Relaxed structures from a DFT study of an adlayer of SiF on Ni-terminated δ-Ni2Si(100) (axes b < a < c)

They can include metastable forms and reference structures, such as a clean host or a free molecule. Learned potentials proposed many of the starting structures, and made any amorphous part.

A slab (F12Ni48Si36), relaxed in rev-vdW-DF2 with the first 32 atoms held:
96
Lattice="10.2355 0 0 -0.551 10.2207 0 0 0 25" pbc="T T F"
Ni 0.311 1.679 6
Ni 7.85 4.234 6
Ni 5.154 6.789 6
Ni 2.457 9.344 6
Ni 4.737 0.949 6.646
Ni 2.041 3.504 6.646
Ni 9.58 6.059 6.646
Ni 6.883 8.614 6.646
Si 9.008 0.055 6.872
Si 6.311 2.61 6.872
Si 3.615 5.165 6.872
Si 0.918 7.72 6.872
Si 2.542 1.332 7.232
Si -0.155 3.887 7.232
Si 7.384 6.443 7.232
Si 4.687 8.998 7.232
Ni 8.507 2.226 7.459
Ni 5.81 4.782 7.459
Ni 3.114 7.337 7.459
Ni 0.417 9.892 7.459
Ni 6.777 0.401 8.104
Ni 4.081 2.956 8.104
Ni 1.384 5.511 8.104
Ni 8.923 8.067 8.104
Ni 0.762 2.154 8.508
Ni 8.3 4.709 8.508
Ni 5.604 7.264 8.508
Ni 2.907 9.819 8.508
Ni 9.268 0.329 9.154
Ni 6.571 2.884 9.154
Ni 3.874 5.439 9.154
Ni 1.178 7.994 9.154
Si 2.308 3.768 9.278
Si 9.837 6.326 9.307
Si 7.135 8.892 9.25
Si 5.019 1.24 9.369
Si 8.755 2.496 9.724
Si 6.059 5.043 9.72
Si 3.376 7.63 9.685
Si 0.692 10.182 9.693
Ni 2.818 1.601 9.928
Ni 0.101 4.147 9.911
Ni 7.641 6.7 9.895
Ni 4.941 9.282 9.93
Ni 1.893 5.962 10.585
Ni 9.345 8.643 10.584
Ni 7.258 0.927 10.694
Ni 4.616 3.427 10.719
Ni 0.225 1.564 11.107
Ni 5.041 6.746 11.062
Ni 7.671 4.081 11.164
Ni 2.384 9.251 11.199
Ni 2.002 3.425 11.524
Ni 6.855 8.542 11.461
Ni 4.721 0.892 11.623
Ni 9.458 5.924 11.582
Si 0.803 7.618 11.664
Si 3.52 5.052 11.993
Si 9.948 3.751 12.146
Si 7.257 6.314 12.134
Si 8.347 10.212 12.1
Si 2.499 1.266 12.171
Si 6.256 2.49 12.199
Si 4.665 8.92 12.184
Ni 5.636 4.849 12.742
Ni 8.513 2.163 12.817
Ni 3.185 7.215 12.795
Ni 0.329 9.952 12.793
Ni 1.307 5.287 12.985
Ni 8.751 7.992 12.951
Ni 6.754 0.135 13.142
Ni 3.937 2.793 13.249
Si 2.164 9.009 13.594
Si 9.685 6.178 13.898
Si 0.18 1.612 13.987
Si 5.111 6.705 13.993
Si 1.838 3.358 14.117
Si 6.805 8.375 14.101
Si 1.774 6.777 14.58
Si -0.033 8.512 14.575
Si 5.636 3.776 14.653
F 2.951 9.879 14.844
Si 7.672 2.554 14.883
Si 4.215 1.496 15.011
F 8.863 5.453 15.074
Si 6.367 0.666 15.328
F 10.127 1.083 15.5
F 4.678 6.584 15.551
F 7.291 8.236 15.649
F 1.897 3.806 15.672
F 8.516 3.096 16.144
F 5.13 4.118 16.147
F 2.104 6.596 16.129
F -0.226 8.821 16.127
F 3.314 1.63 16.328
F 5.868 10.112 16.736

A slab (F12Ni48Si36), relaxed in rev-vdW-DF2 with the first 32 atoms held:
96
Lattice="10.2355 0 0 -0.551 10.2207 0 0 0 25" pbc="T T F"
Ni 0.311 1.679 6
Ni 7.85 4.234 6
Ni 5.154 6.789 6
Ni 2.457 9.344 6
Ni 4.737 0.949 6.646
Ni 2.041 3.504 6.646
Ni 9.58 6.059 6.646
Ni 6.883 8.614 6.646
Si 9.008 0.055 6.872
Si 6.311 2.61 6.872
Si 3.615 5.165 6.872
Si 0.918 7.72 6.872
Si 2.542 1.332 7.232
Si -0.155 3.887 7.232
Si 7.384 6.443 7.232
Si 4.687 8.998 7.232
Ni 8.507 2.226 7.459
Ni 5.81 4.782 7.459
Ni 3.114 7.337 7.459
Ni 0.417 9.892 7.459
Ni 6.777 0.401 8.104
Ni 4.081 2.956 8.104
Ni 1.384 5.511 8.104
Ni 8.923 8.067 8.104
Ni 0.762 2.154 8.508
Ni 8.3 4.709 8.508
Ni 5.604 7.264 8.508
Ni 2.907 9.819 8.508
Ni 9.268 0.329 9.154
Ni 6.571 2.884 9.154
Ni 3.874 5.439 9.154
Ni 1.178 7.994 9.154
Si 4.991 1.218 9.308
Si 2.287 3.774 9.289
Si 9.832 6.334 9.323
Si 7.144 8.877 9.319
Si 8.768 2.509 9.686
Si 6.085 5.056 9.721
Si 3.374 7.619 9.7
Si 0.667 10.181 9.734
Ni 2.798 1.605 9.92
Ni 0.085 4.165 9.928
Ni 4.95 9.286 9.909
Ni 7.649 6.706 9.953
Ni 7.3 0.859 10.63
Ni 4.516 3.44 10.586
Ni 1.859 5.975 10.612
Ni 9.372 8.57 10.629
Ni 5.133 6.787 10.991
Ni 2.473 9.339 11.043
Ni 0.165 1.646 11.143
Ni 7.878 4.22 11.088
Ni 1.98 3.485 11.541
Ni 4.725 0.947 11.636
Ni 9.599 6.082 11.621
Ni 6.862 8.555 11.582
Si 6.311 2.583 11.721
Si 0.963 7.743 11.789
Si 3.591 5.115 11.881
Si 8.364 10.143 11.995
Si 4.633 8.955 12.149
Si 2.551 1.32 12.173
Si -0.206 3.859 12.183
Si 7.408 6.464 12.249
Ni 5.835 4.811 12.453
Ni 3.171 7.252 12.544
Ni 0.447 9.927 12.526
Ni 8.442 2.225 12.77
Ni 6.699 0.228 13.15
Ni 3.93 3.061 13.098
Ni 1.325 5.424 13.14
Ni 9.044 7.976 13.265
Si 0.151 1.421 13.621
Si 5.054 6.571 13.715
Si 7.38 3.854 13.816
Si 4.853 1.13 13.989
Si 2.303 3.869 14.35
Si -0.327 6.246 14.342
Si 2.182 7.143 14.511
Si 0.668 8.917 14.457
Si 5.891 8.602 14.558
Si 8.307 0.854 14.743
F 1.063 2.441 14.715
Si 5.371 3.304 14.827
F 8.346 4.885 14.753
F 3.774 0.376 14.942
F 4.885 5.73 15.149
Si 8.093 8.772 15.166
F 4.93 8.849 15.846
F 2.415 4.05 15.936
F -0.247 6.137 15.95
F 0.549 9.652 15.894
F 2.692 6.864 16.002
F 7.952 1.738 16.056
F 5.079 3.442 16.39
F 8.444 8.305 16.665

A slab (F13Ni48Si37), relaxed in rev-vdW-DF2 with the first 32 atoms held:
98
Lattice="10.2355 0 0 -0.551 10.2207 0 0 0 25" pbc="T T F"
Ni 0.311 1.679 6
Ni 7.85 4.234 6
Ni 5.154 6.789 6
Ni 2.457 9.344 6
Ni 4.737 0.949 6.646
Ni 2.041 3.504 6.646
Ni 9.58 6.059 6.646
Ni 6.883 8.614 6.646
Si 9.008 0.055 6.872
Si 6.311 2.61 6.872
Si 3.615 5.165 6.872
Si 0.918 7.72 6.872
Si 2.542 1.332 7.232
Si -0.155 3.887 7.232
Si 7.384 6.443 7.232
Si 4.687 8.998 7.232
Ni 8.507 2.226 7.459
Ni 5.81 4.782 7.459
Ni 3.114 7.337 7.459
Ni 0.417 9.892 7.459
Ni 6.777 0.401 8.104
Ni 4.081 2.956 8.104
Ni 1.384 5.511 8.104
Ni 8.923 8.067 8.104
Ni 0.762 2.154 8.508
Ni 8.3 4.709 8.508
Ni 5.604 7.264 8.508
Ni 2.907 9.819 8.508
Ni 9.268 0.329 9.154
Ni 6.571 2.884 9.154
Ni 3.874 5.439 9.154
Ni 1.178 7.994 9.154
Si 4.995 1.23 9.333
Si 2.295 3.781 9.317
Si 9.84 6.323 9.319
Si 7.152 8.879 9.328
Si 8.783 2.495 9.692
Si 6.078 5.057 9.73
Si 3.372 7.627 9.663
Si 0.663 10.198 9.691
Ni 2.798 1.616 9.919
Ni 0.102 4.156 9.944
Ni 7.661 6.705 9.926
Ni 4.954 9.294 9.88
Ni 4.502 3.441 10.632
Ni 1.897 5.965 10.641
Ni 7.3 0.857 10.666
Ni 9.377 8.597 10.651
Ni 7.904 4.211 11.047
Ni 5.09 6.83 10.988
Ni 2.425 9.347 11.002
Ni 0.199 1.598 11.201
Ni 2.021 3.507 11.624
Ni 9.615 6.038 11.635
Ni 6.91 8.527 11.613
Ni 4.696 0.944 11.668
Si 0.915 7.699 11.737
Si 6.301 2.567 11.757
Si 3.609 5.113 11.957
Si 8.369 10.152 12.036
Si 4.725 8.986 12.094
Si 2.52 1.389 12.159
Si 10.027 3.815 12.196
Si 7.459 6.416 12.203
Ni 5.863 4.786 12.372
Ni 3.131 7.282 12.632
Ni 0.451 9.911 12.696
Ni 8.4 2.247 12.807
Ni 6.701 0.258 13.204
Ni 1.321 5.387 13.186
Ni 4.092 2.974 13.307
Ni 8.995 7.927 13.319
Si 2.485 9.293 13.327
Si 5.208 6.705 13.371
Si 0.097 1.461 13.667
Si 7.292 3.828 13.874
Si 5.077 1.219 14.334
Si 2.321 3.805 14.357
Si 9.823 6.121 14.373
Si 2.061 7.032 14.599
Si 5.855 8.584 14.566
Si 0.439 8.734 14.628
F 3.652 0.004 14.668
F 8.391 4.918 14.726
Si 8.33 0.859 14.815
F 1.071 2.428 14.771
Si 5.256 3.95 15.013
Si 8.015 8.757 15.24
F 4.98 5.576 15.288
F 4.815 8.667 15.806
F 5.297 1.172 15.928
F 2.433 4.042 15.947
F -0.257 6.065 15.99
F 2.748 6.827 16.024
F 0.433 9.546 16.029
F 8.053 1.788 16.112
F 5.17 3.561 16.559
F 8.322 8.192 16.719

A slab (F13Ni48Si37), relaxed in rev-vdW-DF2 with the first 32 atoms held:
98
Lattice="10.2355 0 0 -0.551 10.2207 0 0 0 25" pbc="T T F"
Ni 0.311 1.679 6
Ni 7.85 4.234 6
Ni 5.154 6.789 6
Ni 2.457 9.344 6
Ni 4.737 0.949 6.646
Ni 2.041 3.504 6.646
Ni 9.58 6.059 6.646
Ni 6.883 8.614 6.646
Si 9.008 0.055 6.872
Si 6.311 2.61 6.872
Si 3.615 5.165 6.872
Si 0.918 7.72 6.872
Si 2.542 1.332 7.232
Si -0.155 3.887 7.232
Si 7.384 6.443 7.232
Si 4.687 8.998 7.232
Ni 8.507 2.226 7.459
Ni 5.81 4.782 7.459
Ni 3.114 7.337 7.459
Ni 0.417 9.892 7.459
Ni 6.777 0.401 8.104
Ni 4.081 2.956 8.104
Ni 1.384 5.511 8.104
Ni 8.923 8.067 8.104
Ni 0.762 2.154 8.508
Ni 8.3 4.709 8.508
Ni 5.604 7.264 8.508
Ni 2.907 9.819 8.508
Ni 9.268 0.329 9.154
Ni 6.571 2.884 9.154
Ni 3.874 5.439 9.154
Ni 1.178 7.994 9.154
Si 7.123 8.872 9.211
Si 9.838 6.318 9.301
Si 5.005 1.237 9.388
Si 2.314 3.769 9.407
Si 8.756 2.541 9.682
Si 6.062 5.044 9.727
Si 3.374 7.637 9.687
Si 0.721 10.174 9.672
Ni 0.108 4.166 9.948
Ni 7.639 6.69 9.875
Ni 4.949 9.284 9.928
Ni 2.82 1.613 10.003
Ni 9.405 8.501 10.549
Ni 1.865 5.976 10.607
Ni 7.188 1.017 10.679
Ni 4.642 3.411 10.745
Ni 0.258 1.623 10.951
Ni 5.077 6.799 11.033
Ni 7.732 4.127 11.172
Ni 2.461 9.358 11.182
Ni 6.91 8.552 11.446
Si 8.986 0.033 11.578
Ni 4.86 0.925 11.707
Ni 9.495 6.08 11.653
Si 0.924 7.717 11.717
Ni 1.918 3.358 11.771
Si 3.541 5.088 11.852
Si 7.294 6.385 12.133
Si 9.896 3.931 12.175
Si 4.774 8.964 12.199
Si 2.706 1.28 12.27
Si 6.33 2.583 12.251
Ni 5.664 4.926 12.696
Ni 3.247 7.288 12.774
Ni 8.555 2.195 12.902
Ni 0.39 10.014 12.943
Ni 1.395 5.408 13.076
Ni 8.782 8.24 13.097
Ni 6.991 0.096 13.243
Si 0.544 1.982 13.264
Ni 4.115 2.89 13.345
Si 2.3 9.103 13.574
Si 9.729 6.309 13.925
Si 5.096 6.708 13.98
Si 9.129 0.262 14.069
Si 6.791 8.296 14.199
Si 2.421 3.917 14.386
Si 1.901 6.878 14.618
Si 5.784 3.954 14.662
Si 0.162 8.52 14.685
F 1.125 2.615 14.817
F 3.082 9.916 14.894
Si 4.291 1.524 15.044
Si 7.737 2.717 14.96
F 8.901 5.576 15.099
Si 6.462 0.792 15.387
F 4.641 6.58 15.539
F 9.25 0.426 15.681
F 7.222 8.089 15.755
F 2.556 4.253 15.945
F 8.761 3.16 16.12
F 5.307 4.215 16.187
F 2.178 6.811 16.189
F 0.081 8.846 16.248
F 3.374 1.683 16.349
F 5.997 10.2 16.772

A slab (F13Ni48Si37), relaxed in rev-vdW-DF2 with the first 32 atoms held:
98
Lattice="10.2355 0 0 -0.551 10.2207 0 0 0 25" pbc="T T F"
Ni 0.311 1.679 6
Ni 7.85 4.234 6
Ni 5.154 6.789 6
Ni 2.457 9.344 6
Ni 4.737 0.949 6.646
Ni 2.041 3.504 6.646
Ni 9.58 6.059 6.646
Ni 6.883 8.614 6.646
Si 9.008 0.055 6.872
Si 6.311 2.61 6.872
Si 3.615 5.165 6.872
Si 0.918 7.72 6.872
Si 2.542 1.332 7.232
Si -0.155 3.887 7.232
Si 7.384 6.443 7.232
Si 4.687 8.998 7.232
Ni 8.507 2.226 7.459
Ni 5.81 4.782 7.459
Ni 3.114 7.337 7.459
Ni 0.417 9.892 7.459
Ni 6.777 0.401 8.104
Ni 4.081 2.956 8.104
Ni 1.384 5.511 8.104
Ni 8.923 8.067 8.104
Ni 0.762 2.154 8.508
Ni 8.3 4.709 8.508
Ni 5.604 7.264 8.508
Ni 2.907 9.819 8.508
Ni 9.268 0.329 9.154
Ni 6.571 2.884 9.154
Ni 3.874 5.439 9.154
Ni 1.178 7.994 9.154
Si 4.995 1.23 9.333
Si 2.295 3.781 9.317
Si 9.84 6.323 9.319
Si 7.152 8.88 9.328
Si 8.783 2.495 9.692
Si 6.078 5.057 9.73
Si 3.372 7.627 9.663
Si 0.663 10.198 9.691
Ni 2.798 1.616 9.919
Ni 0.102 4.155 9.945
Ni 7.661 6.705 9.925
Ni 4.954 9.294 9.88
Ni 4.502 3.441 10.632
Ni 1.897 5.965 10.641
Ni 7.3 0.857 10.667
Ni 9.377 8.597 10.651
Ni 7.904 4.21 11.048
Ni 5.09 6.83 10.988
Ni 2.425 9.347 11.003
Ni 0.198 1.598 11.201
Ni 2.021 3.507 11.625
Ni 9.615 6.037 11.635
Ni 6.91 8.526 11.614
Ni 4.696 0.945 11.668
Si 0.915 7.699 11.736
Si 6.301 2.567 11.758
Si 3.609 5.112 11.957
Si 8.369 10.153 12.035
Si 4.724 8.986 12.094
Si 2.519 1.389 12.16
Si 10.027 3.814 12.197
Si 7.459 6.415 12.203
Ni 5.863 4.786 12.371
Ni 3.131 7.281 12.632
Ni 0.45 9.911 12.696
Ni 8.399 2.247 12.809
Ni 6.701 0.258 13.204
Ni 1.321 5.386 13.186
Ni 4.092 2.973 13.308
Ni 8.994 7.926 13.319
Si 2.483 9.291 13.328
Si 5.209 6.705 13.37
Si 0.097 1.461 13.667
Si 7.289 3.828 13.877
Si 5.075 1.217 14.333
Si 2.32 3.804 14.357
Si 9.823 6.121 14.373
Si 2.059 7.031 14.599
Si 5.855 8.583 14.566
Si 0.437 8.733 14.628
F 3.652 0.003 14.669
F 8.391 4.917 14.727
Si 8.329 0.859 14.815
F 1.072 2.427 14.772
Si 5.255 3.946 15.018
Si 8.014 8.757 15.24
F 4.974 5.571 15.291
F 4.814 8.667 15.806
F 5.297 1.171 15.927
F 2.432 4.041 15.947
F -0.258 6.064 15.991
F 2.744 6.828 16.026
F 0.432 9.545 16.029
F 8.053 1.787 16.113
F 5.17 3.558 16.564
F 8.322 8.192 16.719

A slab (F13Ni48Si37), relaxed in rev-vdW-DF2 with the first 32 atoms held:
98
Lattice="10.2355 0 0 -0.551 10.2207 0 0 0 25" pbc="T T F"
Ni 0.311 1.679 6
Ni 7.85 4.234 6
Ni 5.154 6.789 6
Ni 2.457 9.344 6
Ni 4.737 0.949 6.646
Ni 2.041 3.504 6.646
Ni 9.58 6.059 6.646
Ni 6.883 8.614 6.646
Si 9.008 0.055 6.872
Si 6.311 2.61 6.872
Si 3.615 5.165 6.872
Si 0.918 7.72 6.872
Si 2.542 1.332 7.232
Si -0.155 3.887 7.232
Si 7.384 6.443 7.232
Si 4.687 8.998 7.232
Ni 8.507 2.226 7.459
Ni 5.81 4.782 7.459
Ni 3.114 7.337 7.459
Ni 0.417 9.892 7.459
Ni 6.777 0.401 8.104
Ni 4.081 2.956 8.104
Ni 1.384 5.511 8.104
Ni 8.923 8.067 8.104
Ni 0.762 2.154 8.508
Ni 8.3 4.709 8.508
Ni 5.604 7.264 8.508
Ni 2.907 9.819 8.508
Ni 9.268 0.329 9.154
Ni 6.571 2.884 9.154
Ni 3.874 5.439 9.154
Ni 1.178 7.994 9.154
Si 7.126 8.87 9.204
Si 2.296 3.764 9.295
Si 9.833 6.313 9.283
Si 4.983 1.24 9.359
Si 8.766 2.513 9.69
Si 6.074 5.046 9.701
Si 3.388 7.616 9.695
Si 0.68 10.18 9.695
Ni 7.639 6.692 9.878
Ni 4.944 9.282 9.89
Ni 2.797 1.599 9.973
Ni 0.091 4.154 9.954
Ni 7.168 0.935 10.597
Ni 1.915 5.945 10.597
Ni 9.353 8.527 10.594
Ni 4.591 3.476 10.692
Ni 0.282 1.667 11.102
Ni 5.065 6.686 11.096
Ni 2.46 9.344 11.11
Ni 7.794 4.139 11.166
Ni 6.875 8.569 11.446
Ni 2.035 3.495 11.558
Ni 9.527 6.053 11.583
Si 0.887 7.67 11.649
Si 8.964 0.076 11.653
Ni 4.713 0.943 11.66
Si 6.352 2.578 11.999
Si 3.57 5.096 12.04
Si 7.307 6.397 12.121
Si 4.681 8.928 12.118
Si 2.422 1.317 12.227
Si 9.993 3.814 12.219
Ni 3.037 7.364 12.663
Ni 5.793 4.835 12.856
Ni 6.759 0.242 13.04
Ni 1.288 5.382 13.033
Ni 0.586 0.061 13.188
Ni 8.798 2.032 13.156
Ni 3.982 2.845 13.167
Ni 8.628 8.074 13.222
Si 2.07 9.27 13.459
Si 4.871 6.703 13.817
Si 9.623 6.058 14.135
Si 6.445 8.402 14.124
Si 8.71 0.009 14.244
Si 2.117 3.624 14.228
Si 5.337 1.266 14.389
Si 0.479 1.954 14.476
Si 7.474 5.075 14.451
Si 1.837 6.936 14.547
Si 0.04 8.528 14.688
F 2.939 9.899 14.701
Si 5.337 3.615 14.751
Si 7.617 2.755 14.914
F 4.447 6.277 15.324
F 6.244 8.535 15.726
F 8.635 0.073 15.844
F 2.358 4.061 15.77
F 9.834 5.779 15.757
F 7.055 5.884 15.795
F 5.199 0.857 15.94
F 0.432 1.734 16.067
F 2.203 6.905 16.095
F 5.011 3.925 16.277
F -0.041 8.841 16.252
F 7.954 2.537 16.462

A slab (F14Ni48Si38), relaxed in rev-vdW-DF2 with the first 32 atoms held:
100
Lattice="10.2355 0 0 -0.551 10.2207 0 0 0 25" pbc="T T F"
Ni 0.311 1.679 6
Ni 7.85 4.234 6
Ni 5.154 6.789 6
Ni 2.457 9.344 6
Ni 4.737 0.949 6.646
Ni 2.041 3.504 6.646
Ni 9.58 6.059 6.646
Ni 6.883 8.614 6.646
Si 9.008 0.055 6.872
Si 6.311 2.61 6.872
Si 3.615 5.165 6.872
Si 0.918 7.72 6.872
Si 2.542 1.332 7.232
Si -0.155 3.887 7.232
Si 7.384 6.443 7.232
Si 4.687 8.998 7.232
Ni 8.507 2.226 7.459
Ni 5.81 4.782 7.459
Ni 3.114 7.337 7.459
Ni 0.417 9.892 7.459
Ni 6.777 0.401 8.104
Ni 4.081 2.956 8.104
Ni 1.384 5.511 8.104
Ni 8.923 8.067 8.104
Ni 0.762 2.154 8.508
Ni 8.3 4.709 8.508
Ni 5.604 7.264 8.508
Ni 2.907 9.819 8.508
Ni 9.268 0.329 9.154
Ni 6.571 2.884 9.154
Ni 3.874 5.439 9.154
Ni 1.178 7.994 9.154
Si 7.131 8.87 9.208
Si 2.294 3.782 9.312
Si 9.828 6.312 9.286
Si 5.002 1.241 9.416
Si 8.764 2.52 9.682
Si 6.059 5.037 9.701
Si 3.387 7.62 9.712
Si 0.672 10.171 9.732
Ni 2.808 1.622 9.914
Ni 0.089 4.158 9.94
Ni 7.622 6.676 9.878
Ni 4.962 9.287 9.877
Ni 9.304 8.491 10.531
Ni 1.889 5.974 10.59
Ni 7.234 0.93 10.652
Ni 4.567 3.487 10.755
Ni 0.247 1.699 11.109
Ni 7.826 4.206 11.145
Ni 5.093 6.692 11.085
Ni 2.601 9.457 11.058
Ni 6.891 8.593 11.442
Ni 1.997 3.525 11.591
Ni 9.517 6.108 11.609
Si 0.89 7.758 11.578
Si 9.092 0.029 11.742
Ni 4.782 1.061 11.801
Si 6.424 2.648 11.945
Si 3.532 5.132 12.024
Si 2.395 1.315 12.1
Si 7.289 6.421 12.136
Si 4.719 8.986 12.113
Si 9.969 3.879 12.201
Ni 3.073 7.404 12.585
Ni 5.753 4.851 12.852
Ni 1.241 5.517 13.036
Ni 6.842 0.195 13.099
Ni 8.627 2.128 13.111
Ni 8.545 8.121 13.242
Si 1.915 9.305 13.248
Ni 3.738 2.829 13.401
Ni 0.622 0.554 13.509
Si 4.858 6.753 13.816
Si 9.511 6.18 14.099
Si 6.459 8.415 14.223
Si 8.769 0.108 14.328
Si 5.341 1.293 14.302
Si 2.07 4.076 14.444
Si 0.068 2.64 14.511
Si 7.428 5.018 14.515
Si 1.8 7.115 14.475
F 2.897 9.809 14.531
Si 2.266 1.652 14.649
Si -0.01 8.716 14.645
Si 5.23 3.693 14.764
Si 7.392 2.687 14.953
F 4.395 6.268 15.301
F 9.778 6 15.724
F 5.124 0.776 15.815
F 6.345 8.527 15.828
F 8.691 0.192 15.929
F 7.001 5.84 15.851
F 2.265 4.468 15.993
F 2.221 7.179 16.009
F 9.94 2.882 16.066
F 2.472 1.403 16.21
F -0.014 8.899 16.238
F 4.921 3.911 16.311
F 7.475 2.318 16.505

A slab (F14Ni48Si38), relaxed in rev-vdW-DF2 with the first 32 atoms held:
100
Lattice="10.2355 0 0 -0.551 10.2207 0 0 0 25" pbc="T T F"
Ni 0.311 1.679 6
Ni 7.85 4.234 6
Ni 5.154 6.789 6
Ni 2.457 9.344 6
Ni 4.737 0.949 6.646
Ni 2.041 3.504 6.646
Ni 9.58 6.059 6.646
Ni 6.883 8.614 6.646
Si 9.008 0.055 6.872
Si 6.311 2.61 6.872
Si 3.615 5.165 6.872
Si 0.918 7.72 6.872
Si 2.542 1.332 7.232
Si -0.155 3.887 7.232
Si 7.384 6.443 7.232
Si 4.687 8.998 7.232
Ni 8.507 2.226 7.459
Ni 5.81 4.782 7.459
Ni 3.114 7.337 7.459
Ni 0.417 9.892 7.459
Ni 6.777 0.401 8.104
Ni 4.081 2.956 8.104
Ni 1.384 5.511 8.104
Ni 8.923 8.067 8.104
Ni 0.762 2.154 8.508
Ni 8.3 4.709 8.508
Ni 5.604 7.264 8.508
Ni 2.907 9.819 8.508
Ni 9.268 0.329 9.154
Ni 6.571 2.884 9.154
Ni 3.874 5.439 9.154
Ni 1.178 7.994 9.154
Si 7.122 8.881 9.219
Si 2.302 3.765 9.295
Si 9.828 6.311 9.254
Si 4.999 1.247 9.417
Si 8.749 2.518 9.705
Si 6.074 5.022 9.731
Si 3.403 7.617 9.67
Si 0.679 10.183 9.701
Ni 0.093 4.149 9.934
Ni 7.618 6.696 9.852
Ni 4.961 9.288 9.913
Ni 2.804 1.611 9.97
Ni 1.898 5.96 10.573
Ni 9.327 8.514 10.55
Ni 7.159 1.009 10.695
Ni 4.684 3.418 10.775
Ni 2.498 9.312 11.017
Ni 0.277 1.685 11.109
Ni 5.079 6.735 11.074
Ni 7.683 3.992 11.296
Ni 9.471 6.029 11.523
Ni 6.888 8.588 11.475
Ni 2.017 3.513 11.568
Si 0.85 7.668 11.644
Si 8.986 0.079 11.657
Ni 4.687 0.909 11.721
Si 3.573 5.119 11.958
Si 7.278 6.376 12.077
Si 2.414 1.317 12.208
Si 9.947 3.822 12.187
Si 4.697 8.95 12.162
Si 6.29 2.448 12.338
Ni 3.071 7.363 12.674
Ni 5.725 4.885 12.857
Ni 1.226 5.455 12.98
Ni 8.721 8.055 13.136
Ni 0.586 0.169 13.237
Ni 6.797 0.158 13.209
Ni 8.736 2.088 13.199
Ni 3.886 2.871 13.232
Si 2.008 9.265 13.292
Si 4.858 6.716 13.895
Si 9.563 6.056 14.102
Si 6.599 8.261 14.088
Si 2.007 3.752 14.208
Si 8.795 0.031 14.259
Si 7.475 4.926 14.402
Si 0.413 2.055 14.518
Si 1.821 6.973 14.521
Si 5.394 3.63 14.715
Si 0.064 8.571 14.668
F 2.91 9.894 14.727
Si 3.971 1.42 14.903
Si 7.659 2.633 15.182
Si 6.146 0.822 15.338
F 4.503 6.38 15.435
F 2.3 4.254 15.721
F 9.806 5.88 15.728
F 6.795 8.182 15.696
F 7.094 5.648 15.81
F 8.739 0.079 15.878
F 0.338 1.881 16.112
F 2.211 6.964 16.064
F 3.032 1.599 16.188
F 4.976 3.921 16.236
F 0.013 8.861 16.239
F 8.236 3.003 16.639
F 6.146 0.045 16.741

A slab (F14Ni48Si38), relaxed in rev-vdW-DF2 with the first 32 atoms held:
100
Lattice="10.2355 0 0 -0.551 10.2207 0 0 0 25" pbc="T T F"
Ni 0.311 1.679 6
Ni 7.85 4.234 6
Ni 5.154 6.789 6
Ni 2.457 9.344 6
Ni 4.737 0.949 6.646
Ni 2.041 3.504 6.646
Ni 9.58 6.059 6.646
Ni 6.883 8.614 6.646
Si 9.008 0.055 6.872
Si 6.311 2.61 6.872
Si 3.615 5.165 6.872
Si 0.918 7.72 6.872
Si 2.542 1.332 7.232
Si -0.155 3.887 7.232
Si 7.384 6.443 7.232
Si 4.687 8.998 7.232
Ni 8.507 2.226 7.459
Ni 5.81 4.782 7.459
Ni 3.114 7.337 7.459
Ni 0.417 9.892 7.459
Ni 6.777 0.401 8.104
Ni 4.081 2.956 8.104
Ni 1.384 5.511 8.104
Ni 8.923 8.067 8.104
Ni 0.762 2.154 8.508
Ni 8.3 4.709 8.508
Ni 5.604 7.264 8.508
Ni 2.907 9.819 8.508
Ni 9.268 0.329 9.154
Ni 6.571 2.884 9.154
Ni 3.874 5.439 9.154
Ni 1.178 7.994 9.154
Si 7.123 8.867 9.226
Si 2.287 3.763 9.298
Si 4.995 1.207 9.388
Si 9.823 6.33 9.387
Si 8.787 2.509 9.703
Si 6.072 5.051 9.744
Si 3.368 7.613 9.743
Si 0.684 10.187 9.703
Ni 2.795 1.607 9.87
Ni 0.106 4.156 9.87
Ni 7.64 6.706 9.959
Ni 4.936 9.268 9.96
Ni 7.261 0.916 10.604
Ni 4.477 3.386 10.572
Ni 1.795 5.932 10.574
Ni 9.41 8.578 10.604
Ni 0.399 1.771 11.071
Ni 8.022 4.338 11.05
Ni 5.227 6.868 11.103
Ni 2.551 9.521 11.052
Ni 6.969 8.706 11.472
Si 6.338 2.741 11.632
Ni 2.19 3.663 11.65
Si 1.047 7.755 11.633
Si 3.754 5.308 11.66
Si 9.076 0.127 11.819
Ni 4.891 0.936 11.811
Ni 9.558 6.213 11.808
Si 2.659 1.493 12.142
Si -0.002 4.014 12.142
Si 7.305 6.596 12.242
Si 4.844 8.929 12.244
Ni 8.559 2.354 12.521
Ni 0.54 9.95 12.521
Ni 7.053 0.252 13.171
Ni 4.314 2.982 13.246
Ni 1.392 5.747 13.246
Ni 8.757 8.333 13.171
Si 7.609 4.33 13.296
Si 2.564 9.113 13.299
Ni 5.563 5.381 13.366
Ni 3.719 7.125 13.363
Si 0.37 1.741 13.466
Si 3.367 4.907 14.198
Si 5.353 1.171 14.282
Si 9.761 6.683 14.282
Si 7.64 2.008 14.531
Si 2.594 2.424 14.507
Si 0.931 3.997 14.505
Si 0.241 9.014 14.531
F 8.538 4.983 14.563
Si 7.114 8.86 14.595
F 3.161 10.073 14.567
Si 5.864 3.617 14.781
Si 5.482 7.143 14.796
Si 1.942 7.329 14.78
F -0.061 1.286 14.991
F 3.389 4.929 15.831
F 5.308 0.92 15.889
F 9.518 6.628 15.89
F 2.692 1.793 15.974
F 0.291 4.061 15.97
F 8.117 2.036 16.056
F 7.509 9.277 16.102
F 0.24 9.491 16.056
F 5.755 3.891 16.348
F 2.224 7.234 16.348
F 5.271 6.923 16.371
